Relaxed structures: MnCu3Al6

In MnCu3Al6, one Al atom in 24 (site 3 of 6) was replaced by Ni or Hg. All runs used one cell of 40 atoms, in which the atoms and the lattice relaxed.

MnCu3Al6 (P3m1), spin-polarized, relaxed in PBEsol:
{"group": "P3m1", "cell": {"a": 4.083, "c": 10.026}, "sites": [["Al", "1a", 0, 0, 0.2417], ["Al", "1a", 0, 0, 0.7515], ["Al", "1b", "1/3", "2/3", 0.1012], ["Al", "1b", "1/3", "2/3", 0.6033], ["Al", "1c", "2/3", "1/3", 0.4234], ["Al", "1c", "2/3", "1/3", 0.9379], ["Cu", "1a", 0, 0, 0.5008], ["Cu", "1b", "1/3", "2/3", 0.3553], ["Cu", "1b", "1/3", "2/3", 0.8477], ["Mn", "1a", 0, 0, 0.997]]}

MnCu3Al6 (P3m1), spin-polarized, relaxed in HSE06 (doubtful):
{"group": "P3m1", "cell": {"a": 4.147, "c": 10.187}, "sites": [["Al", "1a", 0, 0, 0.2484], ["Al", "1a", 0, 0, 0.7478], ["Al", "1b", "1/3", "2/3", 0.1089], ["Al", "1b", "1/3", "2/3", 0.6038], ["Al", "1c", "2/3", "1/3", 0.4258], ["Al", "1c", "2/3", "1/3", 0.9172], ["Cu", "1a", 0, 0, 0.5023], ["Cu", "1b", "1/3", "2/3", 0.3584], ["Cu", "1b", "1/3", "2/3", 0.8468], ["Mn", "1a", 0, 0, 0.0006]]}

Ni substituting for Al (site 3 of 6) in MnCu3Al6 (P3m1), 1 in 24, spin-polarized, relaxed in PBEsol:
{"group": "P3m1", "cell": {"a": 8.135, "c": 10.005}, "sites": [["Al", "1a", 0, 0, 0.8972], ["Al", "1b", "1/3", "2/3", 0.2507], ["Al", "1b", "1/3", "2/3", 0.7572], ["Al", "1c", "2/3", "1/3", 0.0944], ["Al", "1c", "2/3", "1/3", 0.5834], ["Al", "3d", 0.1613, 0.3226, 0.5537], ["Al", "3d", 0.1668, 0.3337, 0.0608], ["Al", "3d", 0.3025, 0.1512, 0.2572], ["Al", "3d", 0.3309, 0.1654, 0.7583], ["Al", "3d", 0.5007, 0.0014, 0.8972], ["Al", "3d", 0.5033, 0.0066, 0.3955], ["Cu", "1a", 0, 0, 0.1414], ["Cu", "1a", 0, 0, 0.6477], ["Cu", "1b", "1/3", "2/3", 0.5021], ["Cu", "3d", 0.0023, 0.5012, 0.1538], ["Cu", "3d", 0.0055, 0.5027, 0.6425], ["Cu", "3d", 0.3412, 0.1706, 0.5034], ["Mn", "1b", "1/3", "2/3", 0.0026], ["Mn", "3d", 0.3416, 0.1708, 0.0057], ["Ni", "1a", 0, 0, 0.3993]]}

Ni substituting for Al (site 3 of 6) in MnCu3Al6 (P3m1), 1 in 24, spin-polarized, relaxed in r2SCAN (doubtful):
{"group": "P3m1", "cell": {"a": 8.211, "c": 10.003}, "sites": [["Al", "1a", 0, 0, 0.8949], ["Al", "1b", "1/3", "2/3", 0.2517], ["Al", "1b", "1/3", "2/3", 0.7534], ["Al", "1c", "2/3", "1/3", 0.0964], ["Al", "1c", "2/3", "1/3", 0.5788], ["Al", "3d", 0.0005, 0.5003, 0.8953], ["Al", "3d", 0.1613, 0.3226, 0.5531], ["Al", "3d", 0.1676, 0.3353, 0.071], ["Al", "3d", 0.3044, 0.1522, 0.2588], ["Al", "3d", 0.3333, 0.1667, 0.7545], ["Al", "3d", 0.5026, 0.0052, 0.3958], ["Cu", "1a", 0, 0, 0.1408], ["Cu", "1a", 0, 0, 0.6479], ["Cu", "1b", "1/3", "2/3", 0.5004], ["Cu", "3d", 0.0007, 0.5003, 0.1544], ["Cu", "3d", 0.0046, 0.5023, 0.6425], ["Cu", "3d", 0.341, 0.1705, 0.5024], ["Mn", "1b", "1/3", "2/3", 0.0008], ["Mn", "3d", 0.3399, 0.17, 0.0042], ["Ni", "1a", 0, 0, 0.3995]]}

Ni substituting for Al (site 3 of 6) in MnCu3Al6 (P3m1), 1 in 24, spin-polarized, relaxed in HSE06 (doubtful):
{"group": "P3m1", "cell": {"a": 8.336, "c": 10.042}, "sites": [["Al", "1a", 0, 0, 0.8926], ["Al", "1b", "1/3", "2/3", 0.2556], ["Al", "1b", "1/3", "2/3", 0.7501], ["Al", "1c", "2/3", "1/3", 0.1372], ["Al", "1c", "2/3", "1/3", 0.5817], ["Al", "3d", 0.0034, 0.5017, 0.8892], ["Al", "3d", 0.1594, 0.3187, 0.5407], ["Al", "3d", 0.1668, 0.3336, 0.0768], ["Al", "3d", 0.2927, 0.1464, 0.2649], ["Al", "3d", 0.3327, 0.1663, 0.7533], ["Al", "3d", 0.5048, 0.0095, 0.3931], ["Cu", "1a", 0, 0, 0.1361], ["Cu", "1a", 0, 0, 0.649], ["Cu", "1b", "1/3", "2/3", 0.5014], ["Cu", "3d", 0.0036, 0.5018, 0.1503], ["Cu", "3d", 0.0063, 0.5031, 0.6386], ["Cu", "3d", 0.344, 0.172, 0.5052], ["Mn", "1b", "1/3", "2/3", 0.9998], ["Mn", "3d", 0.351, 0.1755, 0.0065], ["Ni", "1a", 0, 0, 0.4008]]}

Hg substituting for Al (site 3 of 6) in MnCu3Al6 (P3m1), 1 in 24, spin-polarized, relaxed in PBEsol:
{"group": "P3m1", "cell": {"a": 8.176, "c": 10.094}, "sites": [["Al", "1a", 0, 0, 0.8966], ["Al", "1b", "1/3", "2/3", 0.2483], ["Al", "1b", "1/3", "2/3", 0.7585], ["Al", "1c", "2/3", "1/3", 0.0665], ["Al", "1c", "2/3", "1/3", 0.584], ["Al", "3d", 0.0002, 0.5001, 0.8988], ["Al", "3d", 0.1658, 0.3315, 0.5767], ["Al", "3d", 0.1672, 0.3345, 0.0595], ["Al", "3d", 0.3323, 0.1662, 0.2475], ["Al", "3d", 0.3326, 0.1663, 0.7592], ["Al", "3d", 0.5008, 0.0015, 0.3967], ["Cu", "1a", 0, 0, 0.1373], ["Cu", "1a", 0, 0, 0.6513], ["Cu", "1b", "1/3", "2/3", 0.499], ["Cu", "3d", 0.0007, 0.5004, 0.1525], ["Cu", "3d", 0.0015, 0.5008, 0.6446], ["Cu", "3d", 0.344, 0.172, 0.5038], ["Hg", "1a", 0, 0, 0.3903], ["Mn", "1b", "1/3", "2/3", 0.0028], ["Mn", "3d", 0.3357, 0.1678, 0.0027]]}

Hg substituting for Al (site 3 of 6) in MnCu3Al6 (P3m1), 1 in 24, spin-polarized, relaxed in r2SCAN (doubtful):
{"group": "P3m1", "cell": {"a": 8.236, "c": 10.108}, "sites": [["Al", "1a", 0, 0, 0.8941], ["Al", "1b", "1/3", "2/3", 0.2501], ["Al", "1b", "1/3", "2/3", 0.7546], ["Al", "1c", "2/3", "1/3", 0.0733], ["Al", "1c", "2/3", "1/3", 0.5813], ["Al", "3d", 0.0001, 0.5, 0.8958], ["Al", "3d", 0.1659, 0.3317, 0.5761], ["Al", "3d", 0.1673, 0.3345, 0.0691], ["Al", "3d", 0.3325, 0.1662, 0.7554], ["Al", "3d", 0.3339, 0.167, 0.2491], ["Al", "3d", 0.5003, 0.0007, 0.3971], ["Cu", "1a", 0, 0, 0.1367], ["Cu", "1a", 0, 0, 0.6505], ["Cu", "1b", "1/3", "2/3", 0.4981], ["Cu", "3d", 0.0005, 0.5003, 0.1534], ["Cu", "3d", 0.001, 0.5005, 0.6441], ["Cu", "3d", 0.3443, 0.1721, 0.5023], ["Hg", "1a", 0, 0, 0.3899], ["Mn", "1b", "1/3", "2/3", 0.0011], ["Mn", "3d", 0.3355, 0.1678, 0.0011]]}

Hg substituting for Al (site 3 of 6) in MnCu3Al6 (P3m1), 1 in 24, spin-polarized, relaxed in HSE06 (doubtful):
{"group": "P3m1", "cell": {"a": 8.333, "c": 10.214}, "sites": [["Al", "1a", 0, 0, 0.8895], ["Al", "1b", "1/3", "2/3", 0.2526], ["Al", "1b", "1/3", "2/3", 0.752], ["Al", "1c", "2/3", "1/3", 0.085], ["Al", "1c", "2/3", "1/3", 0.579], ["Al", "3d", 0.0018, 0.5009, 0.8912], ["Al", "3d", 0.1661, 0.3321, 0.5747], ["Al", "3d", 0.1679, 0.3358, 0.0803], ["Al", "3d", 0.3341, 0.1671, 0.7524], ["Al", "3d", 0.3346, 0.1673, 0.2523], ["Al", "3d", 0.5005, 0.001, 0.3966], ["Cu", "1a", 0, 0, 0.1334], ["Cu", "1a", 0, 0, 0.6486], ["Cu", "1b", "1/3", "2/3", 0.4979], ["Cu", "3d", 0.0011, 0.5005, 0.6416], ["Cu", "3d", 0.3434, 0.1717, 0.5022], ["Cu", "3d", 0.5, 0.0001, 0.1536], ["Hg", "1a", 0, 0, 0.3885], ["Mn", "1b", "1/3", "2/3", 0.9997], ["Mn", "3d", 0.3362, 0.1681, 0.9997]]}
